Relaxed point defects in AlGaN2 (Pna21)

Each is one defect in a periodic cell, named by the atoms that it adds and removes. Nearby atoms may have rearranged, and its site needn't be the most stable one. Unless it was free, the lattice is the bulk crystal's, which may come from another functional.

One N vacancy (Al32Ga32N63, net moment 1 μB), relaxed in r2SCAN:
127
Lattice="0 6.2825 -10.1834 0 0 -20.3669 -10.889 -12.5651 10.1834" pbc="T T T"
Al -0.452 5.507 -28.001
N -0.429 5.521 -26.109
Al -2.271 2.351 -25.455
N -2.285 2.391 -23.561
Al -5.888 -0.782 -22.915
Ga -3.176 0.789 -22.907
Ga -0.448 2.374 -22.889
Al -0.447 5.493 -22.921
N -5.858 -0.743 -21.021
N -0.438 5.554 -21.042
N -3.188 0.833 -20.947
N -0.451 2.371 -20.921
Al -7.716 -3.925 -20.389
Ga -4.981 -2.355 -20.369
Ga -2.257 -0.777 -20.36
Al -2.252 2.369 -20.352
N -7.764 -3.89 -18.492
N -2.288 2.386 -18.462
N -4.967 -2.325 -18.408
N -2.244 -0.824 -18.401
Ga -8.644 -5.499 -17.819
Ga -5.914 -3.924 -17.825
Al -3.171 -2.361 -17.821
Al -5.892 -0.79 -17.821
Ga -3.178 0.783 -17.814
Ga -0.436 2.435 -17.752
Al -0.454 5.468 -17.831
N -8.653 -5.465 -15.861
N -5.934 -3.964 -15.867
N -3.152 -2.399 -15.928
N -5.879 -0.757 -15.93
N -3.214 0.811 -15.855
N -0.418 5.519 -15.941
N -0.506 2.286 -15.778
Ga -10.429 -8.647 -15.279
Ga -7.704 -7.065 -15.28
Al -4.997 -5.498 -15.279
Al -7.73 -3.928 -15.287
Ga -4.986 -2.361 -15.275
Ga -2.265 -0.79 -15.273
Al -2.294 2.342 -15.25
N -5.012 -5.528 -13.385
N -7.744 -3.887 -13.392
N -2.308 2.388 -13.361
N -10.402 -8.601 -13.325
N -7.678 -7.096 -13.325
N -4.964 -2.323 -13.317
N -2.244 -0.823 -13.316
Al -8.607 -8.635 -12.753
Ga -8.624 -5.498 -12.729
Ga -5.907 -3.925 -12.731
Al -3.169 -2.359 -12.729
Al -5.896 -0.789 -12.733
Ga -3.189 0.778 -12.723
Ga -0.463 2.353 -12.729
Al -0.446 5.503 -12.721
N -8.548 -8.667 -10.877
N -8.643 -5.46 -10.769
N -5.924 -3.96 -10.771
N -3.148 -2.392 -10.837
N -5.872 -0.752 -10.839
N -3.205 0.82 -10.764
N -0.477 2.329 -10.763
N -0.422 5.552 -10.828
Al -10.44 -11.75 -10.167
Ga -7.696 -7.063 -10.193
Al -4.986 -5.49 -10.184
Al -7.718 -3.925 -10.185
Ga -4.981 -2.357 -10.183
Ga -2.259 -0.786 -10.198
Al -2.273 2.356 -10.187
Ga -10.363 -8.562 -10.111
N -10.476 -11.789 -8.274
N -5.019 -5.534 -8.29
N -7.743 -3.893 -8.292
N -2.296 2.384 -8.292
N -7.692 -7.108 -8.226
N -4.962 -2.322 -8.222
N -2.233 -0.839 -8.234
Al -8.638 -8.643 -7.674
Ga -8.629 -5.499 -7.64
Ga -5.905 -3.927 -7.638
Al -3.167 -2.369 -7.632
Al -5.894 -0.788 -7.639
Ga -3.18 0.78 -7.639
Ga -0.463 2.353 -7.638
N -8.617 -8.673 -5.777
N -8.65 -5.464 -5.683
N -5.926 -3.964 -5.679
N -3.15 -2.397 -5.739
N -5.869 -0.752 -5.748
N -3.2 0.814 -5.679
N -0.481 2.313 -5.682
Al -10.444 -11.798 -5.075
Ga -10.445 -8.663 -5.085
Ga -7.716 -7.071 -5.099
Al -5.005 -5.503 -5.092
Al -7.719 -3.93 -5.099
Ga -4.986 -2.359 -5.089
Ga -2.262 -0.793 -5.09
N -10.456 -11.819 -3.187
N -5.023 -5.535 -3.199
N -7.738 -3.898 -3.209
N -10.411 -8.6 -3.124
N -7.69 -7.107 -3.139
N -4.964 -2.32 -3.13
N -2.238 -0.82 -3.131
Al -8.618 -8.637 -2.544
Ga -8.63 -5.499 -2.548
Ga -5.906 -3.926 -2.547
Al -3.171 -2.352 -2.539
N -8.592 -8.67 -0.652
N -8.648 -5.461 -0.589
N -5.918 -3.963 -0.586
N -3.145 -2.384 -0.647
Al -10.441 -11.78 -0.007
Ga -10.428 -8.629 0.001
Ga -7.707 -7.063 0
Al -4.997 -5.499 -0.002
N -10.466 -11.838 1.893
N -5.02 -5.533 1.893
N -10.411 -8.601 1.963
N -7.689 -7.099 1.961
Al -8.616 -8.637 2.544
N -8.592 -8.674 4.436
Al -10.441 -11.782 5.09
N -10.467 -11.808 6.985
